Relaxed structures: amorphous Si50Y40Ca10 oxide

A learned potential made each cell by melting and quenching, and DFT then relaxed it at 0 K.

A cell of the glass, with its volume free (Ca4O61Si18Y14), relaxed in r2SCAN+rVV10:
97
Lattice="11.0265 0 0 0 11.0265 0 0 0 11.0265" pbc="T T T"
Y 0.753 0.106 0.043
Si 6.256 0.708 0.316
O 2.926 0.349 0.649
Si 0.126 3.319 0.557
Y 8.656 8.946 0.632
O 1.47 9.106 0.569
O 6.938 2.153 0.658
O 6.517 7.771 0.708
O 1.67 3.651 0.831
Si 8.763 5.34 0.8
O 10.088 4.417 1.04
O 10.747 1.841 1.104
Y 2.705 5.622 1.13
O 7.42 4.653 1.37
O 10.183 10.336 1.467
O 5.465 10.898 1.523
O 9.227 6.7 1.643
O 4.472 2.568 1.666
Si 3.851 10.827 1.836
O 0.921 6.771 1.912
O 3.627 9.295 2.217
Y 5.568 8.33 2.605
Si 10.543 6.603 2.671
O 3.771 6.672 2.696
O 7.67 9.129 2.666
Y 6.945 3.043 2.906
Y 1.48 8.805 2.882
O 7.731 0.783 2.978
Y 9.958 0.774 3.135
Si 4.037 2.137 3.136
O 3.364 0.643 3.152
O 9.235 2.876 3.401
O 10.565 5.245 3.522
O 10.481 7.883 3.654
Si 7.468 10.382 3.708
O 3.048 3.26 3.799
O 5.336 1.919 4.086
Si 9.444 4.283 4.165
O 5.412 4.527 4.199
O 7.987 4.939 4.152
O 0.657 10.465 4.197
Si 3.62 6.935 4.326
O 5.998 10.07 4.322
O 2.537 8.076 4.605
O 5.186 7.357 4.66
Si 3.959 4.191 4.784
O 8.73 10.327 4.758
O 3.133 5.554 5.075
O 0.018 1.594 5.268
Si 1.076 0.304 5.5
Y 6.658 5.959 5.549
Y 9.612 8.537 5.525
Y 4.82 0.33 5.644
O 2.567 0.813 5.705
O 10.005 4.035 5.668
O 4.105 3.281 6.197
Si 10.343 2.625 6.334
O 8.332 7.087 6.443
O 6.756 3.578 6.742
O 8.992 1.972 6.89
O 0.595 10.676 6.924
O 6.61 0.958 6.997
O 5.109 5.498 7.091
Si 5.215 3.913 7.259
Si 7.477 2.239 7.434
O 0.415 2.884 7.49
Ca 2.608 2.116 7.576
O 10.168 8.727 7.648
O 4.361 10.641 7.617
Si 0.041 9.916 8.256
O 10.81 5.368 8.384
Y 9.237 6.869 8.61
Ca 6.485 10.344 8.622
O 4.833 3.346 8.705
Si 0.546 4.025 8.719
O 2.147 4.035 8.942
O 7.591 2.603 9.003
Ca 3.695 5.826 8.978
O 1.331 9.209 9.09
O 10.345 10.893 9.333
O 2.175 1.092 9.453
O 7.657 8.313 9.493
Y 3.49 10.3 9.463
O 5.901 6.245 9.578
O 5.06 8.764 9.709
O 10.854 3.168 9.964
Si 6.241 7.716 10.127
O 5.143 0.825 10.154
O 8.45 5.523 10.263
O 2.107 6.875 10.317
O 10.46 7.851 10.345
Ca 8.952 1.538 10.369
Y 6.41 4.238 10.379
Si 1.034 8.082 10.413
Y 3.439 2.577 10.664
O 7.492 10.8 10.792
O 4.221 4.667 10.949

A cell of the glass, with its volume free (Ca3O65Si19Y16), relaxed in r2SCAN+rVV10:
103
Lattice="11.0713 0 0 0 11.0713 0 0 0 11.0713" pbc="T T T"
O 9.487 6.257 0.082
Si 11.017 6.85 0.139
O 3.939 9.177 0.087
O 7.945 10.258 0.109
O 2.932 0.407 0.177
Y 0.893 1.228 0.373
Y 6.121 8.779 0.42
O 6.72 5.918 0.712
O 10.152 2.397 0.801
Y 9.791 9.417 0.945
Si 3.806 10.443 1.095
O 8.534 4.344 1.165
Ca 5.791 1.987 1.276
Si 8.31 6.087 1.256
O 8.058 7.897 1.314
O 5.334 10.898 1.349
O 4.228 3.875 1.445
O 3.35 6.649 1.396
O 0.121 7.618 1.548
O 0.482 10.477 1.808
Si 9.109 3.013 1.881
O 7.827 2.09 2.276
O 5.415 8.059 2.524
O 3.029 10.321 2.517
Si 4.089 7.105 2.742
O 8.713 6.154 2.849
O 1.426 1.441 2.959
Si 4.346 4.184 3.01
Si 1.566 10.905 2.954
O 9.581 9.204 3.282
O 9.759 3.405 3.351
O 4.733 5.717 3.429
Y 7.407 7.912 3.438
O 5.356 3.041 3.652
O 1.028 5.903 3.728
Y 0.79 8.032 3.671
O 3.101 7.852 3.818
O 2.92 3.9 3.899
O 7.366 10.255 3.956
Si 9.018 10.307 4.298
O 9.48 0.753 4.399
Y 7.672 2.584 4.402
O 1.381 10.141 4.381
Y 9.811 5.417 4.561
O 4.798 0.239 4.659
Y 0.227 2.139 4.719
Si 1.891 4.942 4.718
O 7.329 4.58 5.035
Si 6.238 10.736 5.117
O 8.018 6.989 5.232
Y 4.231 2.265 5.425
O 0.575 4.233 5.422
Y 3.453 9.44 5.413
O 10.603 7.462 5.647
O 9.149 9.728 5.838
O 7.014 0.9 5.86
O 9.436 2.853 5.931
O 5.884 9.352 5.874
O 2.167 2.165 6.017
O 2.759 5.474 5.958
Si 7.434 5.78 6.12
O 2.168 8.145 6.59
O 0.211 0.768 6.675
Si 9.792 8.417 6.709
O 5.194 3.415 6.944
O 8.79 5.198 6.924
Y 9.115 0.72 7.014
O 6.203 6.303 7.012
O 2.963 11.018 7.028
Si 1.742 1.021 7.096
Si 9.279 3.685 7.337
Y 4.27 5.352 7.495
O 8.631 7.868 7.643
Ca 1.076 5.362 7.653
O 10.774 9.262 7.75
Y 6.606 8.543 7.9
O 4.249 8.751 8.007
O 8.303 2.625 8.095
Si 2.753 8.12 8.079
O 10.588 3.902 8.226
O 2.741 4.029 8.522
O 8.137 10.779 8.564
O 1.772 1.462 8.7
O 2.753 6.644 8.731
Y 6.255 3.024 8.852
O 1.923 9.217 9.06
Si 0.293 9.384 9.248
O 4.247 1.926 9.301
Si 2.775 2.637 9.324
Y 3.788 10.675 9.275
O 7.551 4.762 9.528
O 5.949 10.178 9.54
O 6.36 7.335 9.723
O 5.056 4.992 9.757
Si 7.305 11.064 9.923
Si 6.465 5.772 10.164
O 10.84 8.124 10.157
O 10.976 10.661 10.151
O 6.904 1.51 10.306
Ca 9.722 4.132 10.279
O 0.852 5.659 10.676
O 2.113 2.997 10.762
Y 3.033 5.171 10.966

A cell of the glass, with its volume free (Ca4O61Si18Y14), relaxed in r2SCAN+rVV10:
97
Lattice="10.9957 0 0 0 10.9957 0 0 0 10.9957" pbc="T T T"
O 4.025 1.353 0.144
O 10.923 3.201 0.102
O 10.936 5.946 0.51
O 0.11 9.455 0.465
Si 5.136 2.372 0.833
Y 2.26 2.732 0.764
O 2.518 7.416 0.875
O 7.339 9.29 0.974
Si 10.888 4.463 1.131
Y 9.244 10.396 1.324
O 4.987 6.374 1.415
O 5.871 1.189 1.799
O 4.214 3.329 1.764
Y 3.93 10.651 1.767
Si 3.736 7.301 1.937
O 1.952 0.952 1.996
O 1.302 4.271 1.98
Ca 0.362 7.713 1.993
O 9.831 4.216 2.379
O 7.589 5.595 2.439
O 4.522 8.662 2.474
Y 7.023 7.66 2.581
O 7.515 2.967 2.658
O 9.146 8.531 2.68
O 1.929 9.537 2.783
Si 6.953 1.498 3.011
O 10.601 10.846 2.969
Si 1.188 10.968 3.047
O 8.076 0.376 3.108
Si 8.327 4.339 3.072
Ca 4.584 4.967 3.411
O 3.12 6.769 3.36
O 0.068 6.588 3.897
O 4.18 10.896 4.014
Y 0.593 4.414 4.122
O 6.163 1.596 4.434
O 6.05 6.663 4.475
Y 2.994 8.695 4.501
Y 9.102 9.711 4.472
O 1.508 0.33 4.619
O 2.631 4.038 4.586
O 7.03 9.015 4.571
O 8.545 4.268 4.685
O 10.944 2.496 4.939
Si 4.831 0.909 5.09
Si 0.059 7.082 5.431
Si 6.267 7.913 5.47
Si 0.509 1.144 5.617
O 4.934 4.453 5.621
O 3.841 2.017 5.74
O 10.115 0.243 5.833
Si 3.57 3.648 5.828
O 1.391 7.948 5.768
O 9.866 8.094 5.913
Y 8.832 2.282 5.991
O 4.773 8.512 5.962
O 0.066 5.571 6.162
O 5.328 0.054 6.438
Y 6.901 5.132 6.403
O 7.06 3.016 6.707
O 2.852 10.07 6.733
O 6.915 7.429 6.832
Si 4.419 9.786 6.908
O 1.137 1.251 7.096
Ca 0.338 9.545 7.208
O 2.821 4.029 7.252
O 10.129 3.328 7.468
Si 10.361 4.95 7.558
O 8.895 5.595 7.631
O 8.415 1.272 8.182
Ca 8.49 7.637 8.299
Y 2.785 0.653 8.441
O 9.342 9.71 8.406
O 4.275 2.359 8.543
O 6.16 4.797 8.518
O 4.555 9.714 8.521
Y 6.455 2.656 8.674
O 0.394 5.23 8.745
Si 3.117 3.503 8.755
Si 8.553 10.919 9.092
Y 10.701 2.053 9.19
O 0.887 8.314 9.159
O 0.786 10.991 9.299
O 1.929 2.535 9.398
O 3.797 7.331 9.48
O 7.072 10.334 9.557
Si 3.931 8.878 9.803
O 3.301 4.631 9.914
Y 1.658 6.385 9.998
O 6.786 7.626 9.963
Si 0.973 9.604 10.135
Y 5.374 5.742 10.215
O 2.665 9.797 10.33
O 9.288 0.564 10.416
Si 6.619 9.114 10.561
O 6.089 3.199 10.845
O 5.018 9.342 10.93

A cell of the glass, with its volume free (Ca4O61Si18Y14), relaxed in r2SCAN+rVV10:
97
Lattice="10.8143 0 0 0 10.8143 0 0 0 10.8143" pbc="T T T"
O 2.804 3.114 0.176
O 5.435 6.836 0.196
Y 3.043 9.651 0.231
O 9.855 7.202 0.268
Si 1.546 2.107 0.385
O 6.761 1.669 0.632
O 7.526 8.403 0.747
O 4.165 0.627 0.838
O 0.701 4.92 1.084
O 3.064 6.056 1.085
Si 6.383 3.197 1.201
Si 8.932 7.879 1.419
Si 4.534 6.63 1.582
Y 9.851 3.338 1.653
O 1.081 1.8 1.881
O 7.573 3.957 1.924
Ca 7.679 10.685 1.935
Si 1.707 5.747 1.984
O 4.309 8.153 2.089
O 9.526 9.212 2.103
O 9.207 1.409 2.183
Si 4.637 1.047 2.296
O 5.284 2.613 2.308
O 1.948 9.703 2.266
O 1.043 7.188 2.4
O 5.181 5.538 2.599
O 8.55 6.908 2.652
Y 10.778 0.22 2.905
O 5.571 10.77 3.017
Si 1.548 8.476 3.222
O 3.383 1.438 3.26
O 2.162 5.063 3.388
O 9.577 4.513 3.614
Y 7.309 5.295 3.608
Y 3.913 3.8 3.765
Y 4.674 9.043 4.127
O 0.351 9.056 4.206
O 8.483 10.339 4.268
O 6.442 7.393 4.394
O 2.607 8.033 4.402
Y 9.077 8.252 4.408
O 1.171 0.805 4.787
Si 2.773 1.151 4.766
O 5.987 3.995 5.034
Si 9.929 5.005 5.106
O 10.375 6.611 5.234
O 3.399 10.565 5.33
O 3.047 2.571 5.434
O 9.079 1.871 5.451
Y 1.842 6.047 5.467
O 3.825 5.231 5.584
Si 8.636 0.32 5.685
O 0.428 4.357 5.803
O 8.511 4.936 5.924
Si 6.404 7.576 6.019
Y 1.461 9.596 6.081
Si 5.195 4.757 6.258
O 5.308 8.706 6.3
O 7.937 7.916 6.403
O 7.244 0.467 6.523
Ca 0.358 2.269 6.467
O 9.82 10.304 6.529
Y 7.442 2.729 6.825
O 6.01 6.138 6.772
O 1.95 7.574 7.127
O 5.294 3.823 7.558
O 1.216 0.252 7.734
Y 8.748 6.435 7.818
Ca 5.607 10.341 7.905
O 9.408 2.434 8.048
O 1.929 2.718 8.298
O 3.777 0.699 8.433
O 7.786 4.482 8.504
Si 2.261 1.172 8.586
Si 2.584 7.248 8.612
O 9.957 8.165 8.633
O 3.393 5.833 8.696
Y 10.115 10.448 8.788
O 6.705 1.712 8.852
O 10.23 4.913 8.946
Si 9.167 3.701 9.03
Y 5.671 5.384 9.159
O 7.058 7.197 9.173
O 3.27 8.533 9.224
O 1.256 6.844 9.598
Y 1.541 4.514 9.737
Ca 4.63 2.134 9.902
Si 0.032 7.872 9.977
O 5.668 9.426 10.038
Si 7.721 1.588 10.089
O 8.586 0.251 10.159
O 1.883 0.789 10.203
O 8.572 3.001 10.411
Si 6.417 8.081 10.399
O 0.636 9.311 10.355
O 0.251 2.794 10.495
O 5.679 3.958 10.796

A cell of the glass, with its volume free (Ca3O65Si19Y16), relaxed in r2SCAN+rVV10:
103
Lattice="11.2465 0 0 0 11.2465 0 0 0 11.2465" pbc="T T T"
Si 2.604 3.659 0.039
O 3.156 0.342 0.181
Si 6.296 8.505 0.245
O 9.624 3.88 0.336
Y 8.743 10.314 0.346
Si 6.277 2.63 0.612
O 4.751 8.674 0.622
O 11.026 0.159 0.696
O 1.578 4.684 0.772
O 7.846 2.221 0.954
Ca 8.007 5.758 1.018
O 5.373 1.393 1.153
O 5.98 4.138 1.163
O 3.11 2.729 1.308
Si 3.751 1.207 1.372
O 10.643 8.495 1.381
O 7.473 8.654 1.426
Si 9.1 3.084 1.661
O 3.834 5.619 1.654
Si 10.546 0.543 2.201
O 10.283 2.16 2.206
Si 5.219 5.182 2.324
O 9.127 11.014 2.423
O 6.35 6.298 2.566
O 8.475 4.033 2.759
O 9.328 6.551 2.759
Si 10.496 7.675 2.79
O 3.59 0.629 2.863
Y 2.318 4.666 3.086
O 0.725 7.034 3.117
O 0.138 0.346 3.556
Y 7.524 7.933 3.552
O 4.803 4.339 3.66
O 0.207 4.204 3.836
O 9.951 8.63 3.934
O 2.486 2.659 4.202
Si 3.25 1.254 4.308
Y 9.385 4.953 4.518
Si 1.364 7.214 4.62
Y 9.585 10.575 4.74
Y 0.328 2.348 4.846
O 2.633 6.26 4.766
O 1.83 8.772 4.752
O 7.581 9.666 4.836
O 2.235 0.254 5.067
O 4.601 1.39 5.206
O 9.446 1.532 5.196
O 7.661 6.37 5.25
O 0.144 6.652 5.626
O 7.629 3.522 5.688
Y 5.419 4.1 5.739
Si 1.722 10.095 5.678
O 7 1.013 6.031
O 5.511 7.835 5.998
Si 8.251 2.109 6.102
O 0.19 10.23 6.163
O 10.234 3.919 6.295
Si 6.751 6.864 6.506
Si 5.462 1.189 6.59
Y 6.818 9.732 6.775
O 3.606 4.641 6.895
O 2.765 9.891 6.918
Y 3.666 6.805 6.996
O 1.071 2.668 7.125
O 6.011 5.643 7.289
Si 0.365 6.623 7.27
O 5.182 2.551 7.393
O 1.604 7.616 7.516
O 7.55 7.831 7.513
O 8.897 10.433 7.49
O 5.283 11.14 7.494
Si 11.169 3.724 7.568
O 8.71 1.879 7.705
O 0.731 5.158 7.944
O 10.328 7.227 8.008
Y 3.028 3.032 8.198
Y 11.086 9.36 8.189
Si 2.992 10.424 8.436
Si 9.228 0.458 8.452
O 2.965 0.794 8.647
O 10.812 0.352 8.764
O 10.434 3.52 8.992
O 4.006 6.75 9.15
O 4.152 9.618 9.192
Ca 8.441 7.078 9.317
O 1.67 9.919 9.346
O 7.708 4.966 9.681
Y 5.551 5.307 9.687
Y 8.409 3.008 9.777
O 8.466 0.602 9.877
Ca 5.332 0.136 9.995
O 1.578 2.868 10.242
O 3.746 4.048 10.205
O 10.015 8.996 10.206
Y 1.169 0.676 10.319
O 6.19 2.597 10.25
Y 0.045 4.938 10.517
Y 3.161 8.138 10.511
O 6.83 9.743 10.526
O 0.99 7.366 10.679
O 6.58 7.044 10.787
O 9.849 6.535 11.057
Si 10.78 7.869 11.122

A cell of the glass, with its volume free (Ca4O61Si18Y14), relaxed in r2SCAN+rVV10:
97
Lattice="10.9476 0 0 0 10.9476 0 0 0 10.9476" pbc="T T T"
Y 10.156 4.334 0.107
O 1.629 4.162 0.168
O 2.077 6.662 0.156
Y 8.947 9.02 0.158
Si 5.923 9.508 0.268
O 7.303 1.829 0.502
O 7.532 7.133 0.453
O 4.852 10.698 0.602
Y 0.68 0.397 0.818
Si 8.84 1.701 0.807
O 1.043 8.903 1.054
Si 1.681 5.435 1.204
O 9.226 0.248 1.407
O 6.861 9.364 1.591
O 2.764 0.634 1.684
Ca 3.077 2.927 1.664
O 0.148 5.61 1.694
O 9.232 2.935 1.947
O 9.72 8.258 2.056
Si 4.146 10.899 2.081
O 0.736 2.224 2.203
O 2.746 5.197 2.375
Si 0.238 8.74 2.495
Y 7.393 7.388 2.701
O 5.154 0.887 2.982
O 4.089 9.541 2.959
O 0.373 10.33 2.989
Ca 7.559 0.08 3.119
Si 10.401 2.585 3.078
O 4.719 3.446 3.212
O 8.476 5.767 3.492
O 0.946 7.901 3.629
O 5.232 7.311 3.692
O 9.738 1.254 3.869
Si 5.459 2.213 3.941
Ca 10.714 5.976 3.922
O 7.074 2.235 3.957
O 8.268 8.95 4.035
Y 4.053 5.361 4.219
O 10.572 3.671 4.267
Si 4.609 8.712 4.277
Si 10.903 0.22 4.357
Y 7.967 4.141 4.671
O 1.108 0.987 5.107
O 5.885 9.477 5.067
O 6.052 4.882 5.339
Si 9.148 8.795 5.344
O 10.259 10.025 5.34
O 2.088 6.143 5.438
O 3.446 8.608 5.372
O 4.98 1.929 5.491
O 3.179 3.767 5.512
O 10.08 7.527 5.719
Y 1.351 8.508 5.757
Y 1.146 2.973 6.099
Si 4.063 2.828 6.505
O 9.032 4.957 6.548
Si 6.477 8.913 6.488
O 8.105 8.873 6.595
O 5.828 7.514 6.927
Si 2.14 5.953 7.063
O 2.894 1.958 7.275
O 10.182 2.613 7.338
Y 6.246 5.352 7.426
O 1.143 7.175 7.544
O 0.764 10.04 7.593
O 4.822 3.574 7.75
O 1.608 4.552 7.65
O 6.019 9.871 7.733
Si 9.212 3.859 7.78
O 3.59 6.25 7.798
Y 9.912 6.733 7.955
O 8.303 0.288 8.114
O 7.677 3.538 8.185
O 3.395 10.168 8.245
Y 4.33 8.213 8.528
Y 10.294 0.673 8.56
Si 6.885 10.892 8.699
O 7.877 6.605 8.833
Si 1.861 10.085 8.76
O 10.032 4.729 8.905
O 5.91 1.169 8.996
Y 3.768 1.29 9.182
Ca 3.274 4.673 9.48
O 2.019 8.707 9.637
O 1.679 0.512 9.673
O 5.785 5.45 9.77
Y 6.375 3.144 10.027
O 10.573 7.435 10.14
O 7.078 10.024 10.107
O 10.407 10.226 10.175
Si 7.275 6.025 10.252
O 5.123 8.342 10.481
O 9.955 2.058 10.577
O 4.196 2.897 10.56
Si 1.084 7.887 10.678
O 7.98 4.655 10.823
